Relaxed surfaces of Mn3Al (Pm-3m)

Miller indices refer to the conventional cell with roughly a = 3.8 Å. A slab's termination, or an adsorbate's site, needn't be the most stable one. Unless it was free, the lattice is the bulk crystal's, which may come from another functional.

A (111) slab (10 Al and 30 Mn atoms), relaxed in r2SCAN with the first 8 atoms held:
40
Lattice="5.4359 0 0 0 9.3353 0 0 0 23.1884" pbc="T T F"
Mn 1.359 2.257 11.599
Mn 4.077 2.257 11.599
Al 2.718 4.535 11.559
Mn 0 4.633 11.629
Mn 1.359 6.924 11.599
Mn 4.077 6.924 11.599
Al 0 9.203 11.559
Mn 2.718 9.301 11.629
Mn 1.374 0.785 7.134
Mn 4.062 0.785 7.134
Al 0 3.091 7.149
Mn 1.344 5.452 7.134
Mn 4.092 5.452 7.134
Al 2.718 7.759 7.149
Mn 2.718 3.185 7.199
Mn 0 7.853 7.199
Al 2.718 1.461 9.366
Mn 0 1.553 9.4
Mn 1.35 3.858 9.396
Mn 4.086 3.858 9.396
Al 0 6.128 9.366
Mn 2.718 6.221 9.4
Mn 1.368 8.525 9.396
Mn 4.068 8.525 9.396
Mn 1.35 0.646 13.806
Mn 4.085 0.646 13.806
Al 0 2.936 13.777
Mn 2.718 3.025 13.845
Mn 1.367 5.313 13.806
Mn 4.068 5.313 13.806
Al 2.718 7.604 13.777
Mn 0 7.692 13.845
Al 2.718 1.35 15.995
Al 0 6.018 15.995
Mn 0 1.444 16.127
Mn 1.378 3.716 16.073
Mn 4.058 3.716 16.073
Mn 2.718 6.111 16.127
Mn 1.34 8.384 16.073
Mn 4.096 8.384 16.073

A (110) slab (8 Al and 24 Mn atoms), relaxed in r2SCAN:
32
Lattice="5.4359 0 0 0 7.5894 0 0 0 25.1518" pbc="T T F"
Mn 1.34 2.553 7.138
Mn 4.096 2.553 7.138
Mn 0 0.586 8.37
Mn 0 4.654 8.372
Al 2.718 0.583 8.463
Al 2.718 4.47 8.475
Mn 1.359 2.579 9.85
Mn 4.077 2.579 9.85
Mn 1.362 6.353 9.856
Mn 4.074 6.353 9.856
Al 0 0.597 11.197
Mn 2.718 0.743 11.198
Al 0 4.424 11.222
Mn 2.718 4.536 11.222
Mn 1.356 2.592 12.57
Mn 4.079 2.592 12.57
Mn 1.362 6.386 12.577
Mn 4.074 6.386 12.577
Al 2.718 0.629 13.925
Mn 0 0.741 13.925
Al 2.718 4.392 13.95
Mn 0 4.537 13.949
Mn 1.356 2.558 15.291
Mn 4.08 2.558 15.291
Mn 1.358 6.374 15.297
Mn 4.078 6.374 15.297
Al 0 0.676 16.673
Al 0 4.377 16.684
Mn 2.718 0.86 16.775
Mn 2.718 4.38 16.777
Mn 1.378 6.348 18.009
Mn 4.058 6.348 18.009

A (100) slab (4 Al and 12 Mn atoms, net moment 0.9 μB), relaxed in r2SCAN with the first 8 atoms held:
16
Lattice="3.8438 0 0 0 3.8438 0 0 0 27.6137" pbc="T T F"
Mn 1.922 0 10.935
Mn 0 1.922 10.935
Al 0 0 12.764
Mn 1.922 1.922 12.884
Mn 1.922 0 14.729
Mn 0 1.922 14.729
Al 0 0 16.559
Mn 1.922 1.922 16.679
Mn 1.922 0 7.172
Mn 0 1.922 7.172
Al 0 0 8.999
Mn 1.922 1.922 9.069
Mn 1.922 0 18.538
Mn 0 1.922 18.538
Al 0 0 20.317
Mn 1.922 1.922 20.517

A (221) slab (10 Al and 30 Mn atoms, net moment 2 μB), relaxed in r2SCAN with the first 16 atoms held:
40
Lattice="5.4359 0 0 2.718 8.0614 0 0 0 26.452" pbc="T T F"
Mn 1.359 0.415 10.978
Mn 4.077 0.415 10.978
Al 2.718 6.169 11.595
Mn 5.436 6.281 11.636
Mn 1.359 3.988 12.258
Mn 4.077 3.988 12.258
Al 5.436 1.68 12.875
Mn 2.718 1.793 12.915
Mn 4.077 7.56 13.537
Mn 6.795 7.56 13.537
Al 5.436 5.252 14.154
Mn 2.718 5.365 14.194
Mn 1.359 3.071 14.816
Mn 4.077 3.071 14.816
Al 2.718 0.763 15.433
Mn 5.436 0.876 15.474
Mn 4.055 5.953 7.152
Mn 6.817 5.953 7.152
Al 5.436 3.602 7.705
Mn 2.718 3.689 7.716
Mn 1.369 1.276 8.283
Mn 4.067 1.276 8.283
Al 5.436 7.106 9.118
Mn 2.718 7.217 9.1
Mn 4.085 4.908 9.702
Mn 6.787 4.908 9.702
Al 2.718 2.577 10.277
Mn 5.436 2.689 10.3
Mn 4.086 6.644 16.133
Mn 6.786 6.644 16.133
Al 2.718 4.3 16.71
Mn 5.436 4.411 16.748
Mn 1.36 2.119 17.337
Mn 4.076 2.119 17.337
Al 2.718 7.951 18.07
Mn 2.718 0.042 18.164
Mn 4.086 5.665 18.731
Mn 6.785 5.665 18.731
Al 5.436 3.312 19.174
Mn 2.718 3.337 19.339
